Relaxed point defects in FeGeSi30 (P1)

Each is one defect in a periodic cell, named by the atoms that it adds and removes. Nearby atoms may have rearranged, and its site needn't be the most stable one. Unless it was free, the lattice is the bulk crystal's, which may come from another functional.

One Si vacancy (Fe2Ge2Si59, charge -2, atomic moments summing to 2.2 μB), loosely relaxed in r2SCAN:
63
Lattice="5.1526 -2.0226 -8.5232 5.155 -8.7595 -0.0009 -12.0228 -8.759 -0.0014" pbc="T T T"
Fe 2.147 -9.694 -8.512
Si 3.31 -11.98 -8.072
Si 2.581 -14.297 -7.992
Si -5.249 -12.294 -8.037
Si 5.944 -5.769 -8.001
Si 6.862 -9.464 -7.458
Si 7.709 -7.252 -7.465
Si -0.883 -7.173 -7.496
Si -1.722 -9.382 -7.436
Si 0.253 -10.678 -7.127
Ge -0.767 -12.959 -6.965
Si 8.656 -10.951 -7.011
Ge 2.567 -4.444 -6.953
Si 3.292 -8.302 -6.587
Si -0.018 -16.857 -6.407
Si 0.871 -14.638 -6.407
Si 4.241 -6.069 -6.417
Si -4.327 -11.8 -5.892
Si 4.273 -11.813 -5.889
Si -3.456 -9.613 -5.855
Si 5.119 -9.63 -5.836
Si -3.436 -15.487 -5.334
Si -2.557 -13.275 -5.348
Si -0.027 -6.782 -5.321
Si 0.808 -4.588 -5.31
Si -7.75 -10.474 -4.821
Si 0.835 -10.442 -4.823
Si -6.884 -8.268 -4.786
Si 1.732 -8.285 -4.792
Si 2.56 -11.964 -4.275
Si -6.006 -11.95 -4.251
Si 5.126 -5.423 -4.279
Si -3.448 -5.417 -4.242
Si -5.161 -15.671 -3.719
Si -2.606 -9.107 -3.711
Si 6.003 -9.121 -3.698
Si -1.723 -6.94 -3.687
Si -1.738 -12.805 -3.183
Si -0.868 -10.617 -3.196
Si 1.641 -4.131 -3.154
Si 2.535 -1.916 -3.191
Si -6.001 -7.765 -2.656
Si 3.423 -5.602 -2.661
Si 2.566 -7.793 -2.631
Si -5.172 -5.575 -2.632
Si -5.105 -11.345 -2.094
Si -1.739 -2.778 -2.096
Si 4.306 -9.305 -2.024
Si -4.166 -9.087 -1.924
Si -4.308 -15.16 -1.581
Si -3.449 -12.936 -1.56
Si -0.118 -4.414 -1.55
Si -1.124 -6.658 -1.399
Si -8.611 -10.116 -1.07
Si 0.821 -8.004 -1.058
Si -7.731 -7.91 -1.054
Si -0.006 -10.22 -1.025
Si -7.737 -13.833 -0.532
Si -6.853 -11.626 -0.545
Si -4.205 -5.424 -0.454
Si -3.483 -3.111 -0.548
Si -6.062 -15.448 -0.009
Fe -0.006 -0.037 -0.002

One Si vacancy (Fe2Ge2Si59, charge -4), loosely relaxed in r2SCAN:
63
Lattice="5.1526 -2.0226 -8.5232 5.155 -8.7595 -0.0009 -12.0228 -8.759 -0.0014" pbc="T T T"
Fe -6.829 -10.735 -8.467
Si -0.847 -17.418 -8.42
Si 3.103 -12.096 -8.336
Si 2.622 -14.414 -7.965
Si -5.18 -12.158 -7.914
Si 6.056 -5.643 -7.923
Si -4.226 -15.948 -7.362
Si 0.209 -10.886 -7.398
Si 6.915 -9.383 -7.426
Si -0.834 -7.204 -7.441
Si -1.682 -9.418 -7.291
Ge -0.827 -13.045 -6.881
Si 8.749 -10.82 -6.911
Ge 2.632 -4.3 -6.912
Si 3.379 -8.147 -6.546
Si 4.325 -5.912 -6.357
Si 0.911 -14.635 -6.35
Si -5.097 -8.087 -6.237
Si 4.177 -11.757 -6.073
Si 5.128 -9.595 -5.867
Si -4.272 -11.695 -5.734
Si -3.348 -9.525 -5.53
Si 0.784 -4.472 -5.356
Si 0.015 -6.71 -5.303
Si -3.321 -15.487 -5.182
Si -2.564 -13.255 -5.241
Si 0.833 -10.436 -5.026
Si 1.748 -8.258 -4.836
Si -7.628 -10.363 -4.695
Si -6.689 -8.204 -4.475
Si 2.574 -11.901 -4.324
Si -6.81 -14.07 -4.184
Si -3.403 -5.366 -4.192
Si -5.889 -11.813 -4.021
Si -5.125 -15.64 -3.661
Si 6.006 -9.068 -3.699
Si -1.684 -6.916 -3.675
Si -0.844 -10.537 -3.273
Si -9.427 -10.557 -3.155
Si -2.706 -9.032 -3.167
Si 1.7 -3.988 -3.195
Si -1.695 -12.756 -3.117
Si 2.599 -7.739 -2.663
Si -5.145 -5.552 -2.592
Si 3.435 -5.531 -2.642
Si -5.613 -7.869 -2.216
Si 3.462 -11.402 -2.137
Si 4.351 -9.2 -1.992
Si -4.906 -11.029 -1.845
Si -4.264 -15.143 -1.516
Si -3.453 -12.907 -1.532
Si -0.87 -6.363 -1.544
Si 0.019 -4.173 -1.543
Si -0.007 -10.096 -1.091
Si 0.874 -7.891 -1.054
Si -8.57 -10.052 -0.992
Fe -3.834 -8.971 -1.026
Si -7.664 -7.857 -0.952
Si -7.701 -13.802 -0.488
Si -6.815 -11.604 -0.521
Si 1.729 -11.593 -0.549
Si -4.227 -5.048 -0.495
Si -2.769 -6.922 -0.203

One Si vacancy (Fe2Ge2Si59, charge -1, atomic moments summing to 3.1 μB), loosely relaxed in r2SCAN:
63
Lattice="5.1526 -2.0226 -8.5232 5.155 -8.7595 -0.0009 -12.0228 -8.759 -0.0014" pbc="T T T"
Fe 2.12 -9.68 -8.523
Fe 5.145 -2.061 -8.521
Si 2.577 -14.317 -8.001
Si -5.248 -12.293 -8.031
Si 3.321 -12.026 -8.047
Si 5.955 -5.768 -7.999
Si 6.866 -9.46 -7.456
Si -1.724 -9.382 -7.45
Si 7.714 -7.253 -7.467
Si -0.88 -7.177 -7.486
Si 0.199 -10.731 -7.072
Ge -0.778 -13.002 -6.965
Si 8.657 -10.947 -7.002
Ge 2.568 -4.435 -6.942
Si 3.326 -8.283 -6.547
Si -0.018 -16.857 -6.406
Si 0.88 -14.65 -6.402
Si 4.248 -6.057 -6.417
Si -4.327 -11.795 -5.889
Si 4.273 -11.807 -5.878
Si -3.452 -9.611 -5.857
Si 5.133 -9.631 -5.831
Si -3.433 -15.487 -5.339
Si -2.566 -13.275 -5.344
Si -0.018 -6.771 -5.318
Si 0.809 -4.578 -5.306
Si -7.744 -10.473 -4.816
Si 0.84 -10.448 -4.807
Si -6.886 -8.269 -4.792
Si 1.726 -8.285 -4.794
Si -6.011 -11.965 -4.258
Si 2.56 -11.973 -4.269
Si 5.125 -5.434 -4.272
Si -3.445 -5.419 -4.239
Si -5.149 -15.672 -3.72
Si -2.607 -9.113 -3.711
Si 6.006 -9.115 -3.693
Si -1.726 -6.945 -3.695
Si -1.734 -12.81 -3.184
Si -0.875 -10.622 -3.195
Si 1.64 -4.115 -3.152
Si 2.54 -1.909 -3.197
Si -6.011 -7.772 -2.66
Si 3.414 -5.592 -2.659
Si 2.577 -7.789 -2.639
Si -5.176 -5.587 -2.643
Si -5.117 -11.367 -2.106
Si -1.741 -2.765 -2.101
Si 4.311 -9.302 -2.024
Si -4.202 -9.127 -1.962
Si -4.308 -15.166 -1.575
Si -3.452 -12.946 -1.572
Si -0.112 -4.383 -1.552
Si -1.051 -6.618 -1.446
Si -8.619 -10.125 -1.071
Si 0.837 -7.999 -1.06
Si -7.737 -7.923 -1.06
Si -0.018 -10.199 -1.032
Si -6.863 -11.632 -0.554
Si -7.733 -13.84 -0.532
Si -4.23 -5.341 -0.477
Si -3.482 -3.068 -0.545
Si -6.061 -15.451 -0.004

One Si vacancy (Fe2Ge2Si59, charge -3, atomic moments summing to 1.3 μB), loosely relaxed in r2SCAN:
63
Lattice="5.1526 -2.0226 -8.5232 5.155 -8.7595 -0.0009 -12.0228 -8.759 -0.0014" pbc="T T T"
Fe 2.148 -9.69 -8.503
Si 3.272 -11.89 -8.099
Si 2.6 -14.258 -8.01
Si -5.255 -12.295 -8.03
Si 5.95 -5.78 -8
Si 6.862 -9.473 -7.465
Si 7.718 -7.262 -7.468
Si -0.873 -7.156 -7.499
Si -1.723 -9.366 -7.442
Si 0.29 -10.621 -7.153
Ge -0.752 -12.934 -6.98
Ge 2.56 -4.454 -6.958
Si 3.502 -2.2 -7.009
Si 3.25 -8.347 -6.681
Si -0.011 -16.841 -6.407
Si 0.891 -14.621 -6.413
Si 4.227 -6.094 -6.434
Si -4.325 -11.793 -5.889
Si 4.265 -11.807 -5.907
Si -3.452 -9.604 -5.85
Si 5.107 -9.619 -5.848
Si -3.415 -15.483 -5.342
Si -2.546 -13.26 -5.347
Si -0.022 -6.778 -5.312
Si 0.797 -4.579 -5.314
Si -7.75 -10.479 -4.821
Si 0.834 -10.434 -4.825
Si -6.874 -8.272 -4.779
Si 1.751 -8.282 -4.814
Si 2.557 -11.969 -4.28
Si 5.122 -5.444 -4.278
Si -6.006 -11.957 -4.248
Si -3.447 -5.424 -4.231
Si -5.141 -15.67 -3.72
Si -2.639 -9.109 -3.685
Si 5.989 -9.114 -3.704
Si -1.721 -6.953 -3.678
Si -1.723 -12.805 -3.175
Si -0.878 -10.609 -3.205
Si 2.52 -1.915 -3.198
Si 1.617 -4.133 -3.146
Si 3.416 -5.592 -2.656
Si -5.981 -7.781 -2.649
Si 2.575 -7.792 -2.643
Si -5.164 -5.581 -2.608
Si -5.095 -11.311 -2.091
Si -1.751 -2.799 -2.09
Si 4.301 -9.317 -2.018
Si -4.13 -9.04 -1.827
Si -4.307 -15.15 -1.573
Si -3.451 -12.921 -1.568
Si -0.139 -4.451 -1.533
Si -1.162 -6.716 -1.358
Si -8.624 -10.115 -1.074
Si 0.826 -8.017 -1.073
Si -7.733 -7.91 -1.062
Si -0.016 -10.234 -1.024
Si -6.855 -11.615 -0.555
Si -7.725 -13.832 -0.531
Si -3.504 -3.153 -0.542
Si -4.165 -5.517 -0.419
Si -6.06 -15.453 -0.002
Fe -0.008 -0.04 -0.001

One interstitial Fe atom (Fe3Ge2Si60, charge +2, atomic moments summing to 4.2 μB), loosely relaxed in r2SCAN:
65
Lattice="5.1526 -2.0226 -8.5232 5.155 -8.7595 -0.0009 -12.0228 -8.759 -0.0014" pbc="T T T"
Si -0.919 -17.473 -8.495
Fe 1.72 -10.782 -8.519
Si 2.54 -8.693 -8.52
Si 2.56 -14.474 -7.994
Si 3.348 -12.251 -8.04
Si -5.107 -12.303 -7.874
Si 6.001 -5.731 -7.95
Si 6.869 -9.411 -7.459
Si -0.87 -7.227 -7.461
Si -4.283 -15.995 -7.446
Si -1.709 -9.42 -7.45
Si 0.078 -10.894 -7
Si 8.672 -10.861 -7.019
Ge 2.599 -4.343 -6.951
Ge -0.84 -13.123 -6.933
Si 0.876 -14.691 -6.396
Si -5.169 -8.116 -6.385
Si 3.419 -8.11 -6.398
Si 4.289 -5.919 -6.377
Si 4.255 -11.787 -5.902
Si 5.138 -9.621 -5.858
Si -4.242 -11.758 -5.767
Si -3.418 -9.575 -5.826
Si -3.441 -15.501 -5.309
Si -2.567 -13.325 -5.291
Si -0.008 -6.726 -5.33
Si 0.814 -4.52 -5.339
Si -7.649 -10.429 -4.873
Si 0.85 -10.446 -4.816
Si 1.702 -8.261 -4.804
Si -6.854 -8.233 -4.76
Si 2.549 -11.979 -4.313
Si -3.453 -5.418 -4.253
Si -6.007 -11.98 -4.245
Si 5.144 -5.405 -4.25
Si -5.154 -15.667 -3.706
Si -2.576 -9.091 -3.681
Si 6.017 -9.091 -3.74
Si -1.715 -6.911 -3.73
Si -9.396 -10.609 -3.301
Si -1.734 -12.819 -3.162
Si -0.877 -10.627 -3.215
Si 1.7 -4.035 -3.214
Si 2.516 -7.691 -2.67
Si -5.161 -5.571 -2.652
Si -5.999 -7.758 -2.62
Si 3.428 -5.536 -2.65
Si 3.352 -11.482 -2.151
Si -5.142 -11.457 -2.111
Si 4.189 -9.254 -2.139
Si -4.267 -9.253 -2.021
Si -4.334 -15.213 -1.56
Si -3.462 -13.007 -1.574
Si -0.879 -6.446 -1.59
Si -0.058 -4.229 -1.572
Fe 0.894 -1.951 -1.556
Si -8.571 -10.12 -1.088
Si -0.039 -10.122 -1.083
Si -7.739 -7.921 -1.05
Si 0.842 -7.944 -1.049
Si -7.738 -13.857 -0.516
Si -6.873 -11.677 -0.55
Si 1.667 -11.658 -0.541
Si -4.31 -5.098 -0.522
Fe 0.064 -0.154 -0.096

One interstitial Fe atom (Fe3Ge2Si60, charge +4), loosely relaxed in r2SCAN:
65
Lattice="5.1526 -2.0226 -8.5232 5.155 -8.7595 -0.0009 -12.0228 -8.759 -0.0014" pbc="T T T"
Si -0.913 -17.448 -8.509
Fe 1.686 -10.8 -8.515
Si 2.593 -14.454 -7.986
Si -5.219 -12.25 -8.028
Si 3.334 -12.228 -8.019
Si 5.998 -5.708 -8.01
Si -1.692 -9.449 -7.457
Si 6.892 -9.413 -7.476
Si -0.863 -7.237 -7.458
Si -4.311 -15.977 -7.444
Si 0.07 -10.927 -6.991
Si 8.753 -10.793 -7.02
Ge 2.671 -4.284 -6.95
Ge -0.852 -13.141 -6.931
Fe 1.573 -6.608 -6.897
Si 0.862 -14.697 -6.396
Si -5.148 -8.12 -6.39
Si 3.465 -8.138 -6.403
Si 4.319 -5.923 -6.372
Si -4.32 -11.782 -5.876
Si 4.272 -11.815 -5.89
Si -3.43 -9.611 -5.839
Si 5.198 -9.649 -5.849
Si 0.873 -4.542 -5.366
Si -3.439 -15.504 -5.295
Si -2.628 -13.311 -5.329
Si -0.009 -6.772 -5.24
Si -7.715 -10.442 -4.796
Si 0.865 -10.447 -4.832
Si -6.871 -8.258 -4.786
Si 1.755 -8.269 -4.793
Si 1.724 -14.134 -4.264
Si -6.01 -11.953 -4.267
Si -6.866 -14.155 -4.221
Si 2.577 -11.943 -4.25
Si -5.171 -15.69 -3.717
Si -2.582 -9.113 -3.702
Si 5.997 -9.112 -3.7
Si -1.768 -6.908 -3.668
Si -1.745 -12.785 -3.19
Si -0.855 -10.614 -3.212
Si 1.728 -4.063 -3.2
Si 2.561 -1.862 -3.23
Si -0.065 -14.341 -2.723
Si -6.011 -7.776 -2.629
Si 2.586 -7.735 -2.641
Si 3.431 -5.561 -2.64
Si -5.148 -11.461 -2.106
Si -1.718 -2.704 -2.096
Si -4.276 -9.255 -2.034
Si 4.306 -9.252 -2.039
Si -4.314 -15.194 -1.582
Si -3.463 -13.003 -1.584
Si -0.86 -6.401 -1.552
Si -0.009 -4.223 -1.61
Si -8.615 -10.133 -1.083
Si -0.041 -10.1 -1.061
Si -7.756 -7.932 -1.06
Si 0.853 -7.927 -1.067
Si -6.896 -11.657 -0.563
Si -4.297 -5.104 -0.581
Si -7.741 -13.835 -0.504
Si 1.659 -11.65 -0.543
Fe -11.984 -8.76 -0.03
Si -2.648 -6.702 -0.003

One interstitial Fe atom (Fe3Ge2Si60, charge -2), loosely relaxed in r2SCAN:
65
Lattice="5.1526 -2.0226 -8.5232 5.155 -8.7595 -0.0009 -12.0228 -8.759 -0.0014" pbc="T T T"
Si -0.924 -17.546 -8.47
Fe 1.717 -10.828 -8.459
Si 3.418 -12.232 -8.072
Si 2.582 -14.448 -8.014
Si -5.286 -12.152 -7.96
Si 5.998 -5.659 -7.99
Si -1.765 -9.405 -7.456
Si 6.927 -9.433 -7.473
Si -0.871 -7.227 -7.481
Si 7.708 -7.211 -7.474
Si 0.024 -10.861 -7.013
Ge 2.616 -4.333 -6.95
Si 3.617 -2.109 -6.998
Ge -0.854 -13.112 -6.938
Si -0.002 -16.834 -6.398
Si 0.891 -14.661 -6.403
Si 3.428 -8.125 -6.428
Si 4.306 -5.933 -6.397
Fe -5.992 -10.254 -6.254
Si 4.29 -11.788 -5.908
Si 5.181 -9.61 -5.883
Si -4.282 -11.814 -5.837
Si -3.472 -9.615 -5.833
Si -3.444 -15.53 -5.329
Si -2.597 -13.335 -5.303
Si -0.007 -6.738 -5.346
Si 0.846 -4.543 -5.332
Si 0.849 -10.443 -4.837
Si -6.86 -8.272 -4.788
Si 1.715 -8.256 -4.814
Si -7.762 -10.454 -4.742
Si 2.567 -11.97 -4.309
Si -6.022 -11.944 -4.273
Si -3.438 -5.408 -4.259
Si 5.157 -5.395 -4.264
Si -5.16 -15.683 -3.72
Si -2.603 -9.106 -3.688
Si 5.982 -9.106 -3.73
Si -1.71 -6.922 -3.726
Si -1.741 -12.818 -3.177
Si -0.872 -10.624 -3.222
Si 1.71 -4.06 -3.191
Si 2.536 -1.85 -3.168
Si 2.584 -7.764 -2.687
Si -5.166 -5.576 -2.662
Si 3.442 -5.576 -2.662
Si -6.001 -7.775 -2.648
Si 3.441 -11.462 -2.178
Si -5.166 -11.428 -2.121
Si 4.296 -9.264 -2.09
Si -4.251 -9.231 -1.966
Si -4.345 -15.201 -1.557
Si -3.479 -12.992 -1.586
Si -0.862 -6.433 -1.58
Si -0.009 -4.223 -1.595
Si 0.023 -10.13 -1.098
Si -7.744 -7.927 -1.07
Si 0.883 -7.931 -1.08
Si -8.649 -10.101 -1.017
Si -6.911 -11.654 -0.557
Si -3.421 -2.904 -0.585
Si -7.715 -13.871 -0.51
Si -4.281 -5.1 -0.533
Fe 5.116 -8.794 -0.084
Si -2.628 -6.734 -0.018

One interstitial Fe atom (Fe3Ge2Si60, charge -4), relaxed in r2SCAN:
65
Lattice="5.1526 -2.0226 -8.5232 5.155 -8.7595 -0.0009 -12.0228 -8.759 -0.0014" pbc="T T T"
Si -0.876 -17.47 -8.486
Si 2.467 -8.873 -8.499
Si 2.585 -14.418 -7.985
Si -5.298 -12.155 -7.963
Si 3.234 -12.113 -8.004
Si 5.996 -5.666 -7.994
Si -1.657 -9.456 -7.511
Si 6.937 -9.436 -7.452
Si -0.873 -7.225 -7.482
Si 7.717 -7.204 -7.488
Si 3.654 -2.112 -7.025
Ge -0.809 -13.087 -6.91
Si 0.197 -10.859 -6.917
Ge 2.616 -4.323 -6.937
Si 0.901 -14.68 -6.371
Si -5.124 -8.096 -6.438
Si 3.416 -8.139 -6.432
Si 4.297 -5.952 -6.399
Fe -5.981 -10.294 -6.213
Si -3.423 -9.655 -5.957
Si 4.264 -11.788 -5.885
Si 5.176 -9.613 -5.86
Si -4.283 -11.848 -5.845
Si -3.433 -15.53 -5.351
Si -2.573 -13.333 -5.298
Si -0.001 -6.73 -5.34
Si 0.84 -4.528 -5.32
Si -6.86 -8.297 -4.856
Si 1.721 -8.248 -4.782
Si -7.773 -10.471 -4.747
Si 0.835 -10.429 -4.724
Si -6.032 -11.97 -4.281
Si 2.573 -11.951 -4.254
Si 5.148 -5.409 -4.271
Si -3.426 -5.394 -4.239
Si -2.583 -9.123 -3.839
Si -5.149 -15.688 -3.728
Si 5.968 -9.105 -3.701
Si -1.709 -6.93 -3.725
Si -1.727 -12.806 -3.161
Si -0.894 -10.598 -3.152
Si 1.683 -4.061 -3.174
Si 2.535 -1.849 -3.161
Si -5.99 -7.784 -2.741
Si 3.428 -5.566 -2.655
Si 2.57 -7.76 -2.645
Si -5.161 -5.579 -2.647
Si -5.155 -11.435 -2.163
Si -4.225 -9.249 -2.224
Si 3.415 -11.452 -2.125
Si 4.29 -9.259 -2.043
Si -4.3 -15.192 -1.578
Si -3.464 -12.974 -1.57
Si -0.049 -4.245 -1.573
Si -0.926 -6.457 -1.541
Si -7.684 -7.931 -1.116
Si 0.85 -7.935 -1.05
Si -8.635 -10.094 -1.012
Si -0.084 -10.112 -0.995
Si 1.678 -11.651 -0.555
Si -6.871 -11.614 -0.55
Si -7.694 -13.834 -0.525
Si -4.261 -5.126 -0.509
Fe -3.62 -8.84 -0.122
Fe 5.168 -8.72 -0.091

One interstitial Fe atom (Fe3Ge2Si60, charge +1, atomic moments summing to 4.7 μB), loosely relaxed in r2SCAN:
65
Lattice="5.1526 -2.0226 -8.5232 5.155 -8.7595 -0.0009 -12.0228 -8.759 -0.0014" pbc="T T T"
Si -0.901 -17.495 -8.453
Si 2.542 -8.705 -8.518
Si 2.557 -14.473 -7.996
Si 3.358 -12.254 -8.047
Si 6.011 -5.679 -7.961
Si -5.184 -12.189 -7.848
Si -4.298 -15.98 -7.454
Si 6.875 -9.41 -7.461
Si -0.877 -7.227 -7.478
Si -1.708 -9.426 -7.446
Si 0.08 -10.908 -7.007
Si 8.699 -10.842 -7.024
Ge 2.608 -4.329 -6.958
Ge -0.848 -13.138 -6.933
Si 0.877 -14.695 -6.393
Si -5.149 -8.116 -6.372
Si 3.424 -8.11 -6.4
Si 4.297 -5.913 -6.386
Si 4.253 -11.79 -5.905
Si 5.144 -9.626 -5.855
Si -4.218 -11.789 -5.765
Si -3.408 -9.592 -5.81
Si -0.023 -6.721 -5.353
Si -3.445 -15.514 -5.304
Si -2.558 -13.34 -5.268
Si 0.822 -4.521 -5.348
Si -7.649 -10.425 -4.865
Si 0.848 -10.449 -4.826
Si 1.678 -8.251 -4.835
Si -6.845 -8.234 -4.755
Si 2.544 -11.989 -4.316
Si -3.461 -5.42 -4.255
Si -5.999 -11.98 -4.244
Si 5.152 -5.413 -4.249
Si -5.162 -15.693 -3.696
Si -2.565 -9.087 -3.674
Si 5.993 -9.122 -3.713
Si -1.712 -6.897 -3.728
Si 2.629 -1.872 -3.284
Si -0.87 -10.628 -3.211
Si 1.708 -4.05 -3.213
Si -1.726 -12.825 -3.148
Si 2.498 -7.712 -2.719
Si 3.43 -5.564 -2.655
Si -6.001 -7.76 -2.61
Si -5.157 -5.573 -2.636
Si 3.375 -11.483 -2.184
Si -5.154 -11.459 -2.104
Si 4.146 -9.247 -2.124
Si -4.267 -9.258 -2.026
Si -4.337 -15.218 -1.551
Si -3.471 -13.009 -1.572
Si -0.877 -6.43 -1.584
Si -0.031 -4.209 -1.579
Fe 0.904 -1.878 -1.565
Si -8.609 -10.127 -1.067
Si -0.021 -10.118 -1.084
Si 0.851 -7.931 -1.06
Si -7.743 -7.932 -1.044
Si -6.898 -11.687 -0.551
Si 1.695 -11.655 -0.557
Si -7.731 -13.889 -0.513
Si -4.292 -5.095 -0.514
Fe 0.026 -0.119 -0.13
Fe -3.432 -8.772 -0.002

One interstitial Fe atom (Fe3Ge2Si60, charge +3, atomic moments summing to 5.2 μB), loosely relaxed in r2SCAN:
65
Lattice="5.1526 -2.0226 -8.5232 5.155 -8.7595 -0.0009 -12.0228 -8.759 -0.0014" pbc="T T T"
Si -0.902 -17.442 -8.517
Si 2.542 -14.467 -7.993
Si -5.195 -12.261 -8.02
Si 3.412 -12.282 -8.006
Si 6.002 -5.708 -8.008
Si -4.299 -15.977 -7.453
Si -1.718 -9.42 -7.459
Si 6.872 -9.401 -7.465
Si -0.886 -7.223 -7.443
Si 0.037 -10.908 -6.974
Si 8.723 -10.791 -6.995
Ge -0.864 -13.143 -6.939
Fe 1.66 -6.613 -6.937
Ge 2.639 -4.28 -6.937
Si 0.857 -14.694 -6.386
Si -5.173 -8.117 -6.394
Si 3.454 -8.144 -6.363
Si 4.34 -5.898 -6.377
Si -4.31 -11.786 -5.879
Si 4.281 -11.789 -5.871
Si -3.45 -9.61 -5.838
Si 5.198 -9.632 -5.818
Si -3.452 -15.497 -5.318
Si -2.617 -13.307 -5.314
Si 0.848 -4.526 -5.303
Si -0.045 -6.747 -5.242
Si -1.724 -17.009 -4.792
Si 0.877 -10.452 -4.824
Si -7.715 -10.437 -4.786
Si 1.714 -8.271 -4.738
Si 1.711 -14.144 -4.267
Si -6.012 -11.96 -4.283
Si 2.58 -11.961 -4.264
Si -6.87 -14.158 -4.228
Si -5.152 -15.672 -3.715
Si -2.562 -9.114 -3.711
Si 6.022 -9.096 -3.685
Si -1.777 -6.909 -3.661
Si -1.757 -12.8 -3.194
Si -0.859 -10.634 -3.218
Si 1.729 -4.052 -3.181
Si 2.57 -1.86 -3.209
Si -0.05 -14.334 -2.721
Si 3.436 -5.571 -2.651
Si -6.044 -7.758 -2.642
Si 2.596 -7.747 -2.62
Si -5.169 -11.485 -2.121
Si -4.319 -9.276 -2.121
Si 4.316 -9.259 -2.052
Si -1.708 -2.699 -2.127
Si -4.319 -15.194 -1.578
Si -3.459 -12.998 -1.589
Si -0.839 -6.41 -1.574
Si -0.003 -4.212 -1.598
Si -8.604 -10.126 -1.076
Si -0.017 -10.108 -1.087
Si -7.753 -7.935 -1.052
Si 0.864 -7.933 -1.057
Si -6.895 -11.664 -0.558
Si 1.709 -11.643 -0.561
Si -4.326 -5.124 -0.594
Si -7.748 -13.848 -0.522
Fe -12.004 -8.773 -0.015
Fe -3.443 -8.797 -0.032
Si -2.59 -6.683 -0.013

One interstitial Ge atom (Fe2Ge3Si60, charge +2), relaxed in r2SCAN:
65
Lattice="5.1526 -2.0226 -8.5232 5.155 -8.7595 -0.0009 -12.0228 -8.759 -0.0014" pbc="T T T"
Si -0.829 -17.406 -8.51
Fe 1.736 -10.801 -8.522
Fe 10.259 -10.757 -8.51
Si 2.559 -14.468 -8.012
Si 3.378 -12.256 -8.025
Si -5.234 -12.244 -8.013
Si 5.999 -5.714 -8.012
Si -1.709 -9.417 -7.453
Si -0.879 -7.225 -7.488
Si -4.27 -15.982 -7.439
Si 6.752 -9.457 -7.318
Si 0.089 -10.885 -7.005
Ge -0.831 -13.108 -6.922
Ge 2.585 -4.403 -6.944
Si 3.468 -2.174 -6.917
Si 0.887 -14.679 -6.395
Si -5.137 -8.111 -6.368
Si 3.377 -8.095 -6.412
Si 4.321 -5.94 -6.385
Si -4.303 -11.791 -5.878
Si 4.268 -11.813 -5.873
Si -3.42 -9.62 -5.837
Si 5.017 -9.606 -5.756
Si -0.071 -6.709 -5.352
Si -3.396 -15.511 -5.305
Si -2.595 -13.302 -5.32
Si 0.839 -4.555 -5.313
Si 1.613 -8.253 -4.891
Si 0.853 -10.459 -4.821
Si -7.7 -10.447 -4.789
Si -6.84 -8.269 -4.765
Si -6.824 -14.18 -4.269
Si -6.001 -11.97 -4.272
Si 2.564 -11.971 -4.28
Si -3.455 -5.401 -4.244
Si -5.125 -15.696 -3.727
Si -2.575 -9.098 -3.7
Si 6.029 -9.115 -3.689
Si -1.733 -6.912 -3.723
Si -1.742 -12.799 -3.191
Si -0.87 -10.618 -3.222
Si 1.712 -4.071 -3.182
Si 2.582 -1.883 -3.207
Si 2.549 -7.84 -2.796
Si -0.025 -14.32 -2.669
Si 3.468 -5.584 -2.689
Si -5.995 -7.751 -2.631
Si -5.144 -11.428 -2.144
Si 4.328 -9.316 -2.067
Si -1.723 -2.736 -2.136
Si -4.253 -9.238 -2.035
Si -4.284 -15.165 -1.607
Si -3.461 -12.961 -1.597
Si -0.862 -6.425 -1.595
Si -0.002 -4.242 -1.594
Si -0.017 -10.164 -1.077
Si -8.639 -10.053 -1.082
Si 0.843 -7.979 -1.06
Si -7.729 -7.897 -1.057
Si -6.868 -11.494 -0.565
Si -3.445 -2.927 -0.565
Si -7.62 -13.689 -0.521
Ge 3.475 -7.276 -0.511
Si -4.305 -5.107 -0.542
Si -2.609 -6.692 -0.019

One interstitial Ge atom (Fe2Ge3Si60, charge -2, atomic moments summing to 1.8 μB), loosely relaxed in r2SCAN:
65
Lattice="5.1526 -2.0226 -8.5232 5.155 -8.7595 -0.0009 -12.0228 -8.759 -0.0014" pbc="T T T"
Si 2.534 -8.716 -8.502
Si 2.593 -14.43 -8.014
Si -5.172 -12.329 -8.005
Si 3.366 -12.197 -8.016
Si 6.031 -5.753 -7.962
Si 6.875 -9.455 -7.456
Si -1.694 -9.413 -7.455
Si 7.742 -7.272 -7.455
Si -0.87 -7.213 -7.476
Ge -0.813 -13.115 -6.952
Si 8.606 -10.958 -7.04
Si 0.119 -10.876 -7.002
Ge 2.558 -4.399 -6.902
Ge -6.129 -10.358 -6.673
Si 0.021 -16.776 -6.417
Si 0.937 -14.626 -6.382
Si 3.425 -8.12 -6.387
Si 4.314 -5.937 -6.372
Si 4.272 -11.781 -5.868
Si 5.16 -9.605 -5.86
Si -4.198 -11.89 -5.841
Si -3.423 -9.614 -5.839
Si -3.434 -15.517 -5.314
Si -2.502 -13.357 -5.271
Si -0.033 -6.744 -5.33
Si 0.805 -4.557 -5.294
Si 0.866 -10.436 -4.809
Si -6.878 -8.273 -4.764
Si 1.694 -8.238 -4.803
Si -7.866 -10.451 -4.738
Si -6.031 -11.956 -4.278
Si 2.569 -11.962 -4.259
Si -6.877 -14.155 -4.23
Si -3.422 -5.388 -4.241
Si -5.147 -15.672 -3.713
Si -2.58 -9.097 -3.681
Si 5.948 -9.084 -3.709
Si -1.722 -6.919 -3.711
Si -1.667 -12.812 -3.163
Si -0.854 -10.61 -3.201
Si 1.667 -4.044 -3.164
Si 2.476 -1.835 -3.119
Si 2.546 -7.739 -2.682
Si 3.4 -5.551 -2.653
Si -6.002 -7.758 -2.621
Si -5.132 -5.578 -2.638
Si -5.136 -11.459 -2.138
Si 3.421 -11.436 -2.14
Si -4.28 -9.26 -2.058
Si 4.232 -9.24 -2.131
Si -4.284 -15.147 -1.585
Si -3.414 -12.965 -1.612
Si -0.891 -6.419 -1.569
Si -0.036 -4.213 -1.558
Si -0.011 -10.095 -1.062
Si -7.739 -7.923 -1.05
Si 0.854 -7.902 -1.074
Si -8.593 -10.118 -1.024
Si -6.875 -11.641 -0.581
Si -3.452 -2.894 -0.556
Si -7.716 -13.83 -0.529
Si -4.28 -5.092 -0.515
Si -6.05 -15.411 -0.079
Fe -0.006 -0.079 -0.11
Fe -3.445 -8.769 -0.035
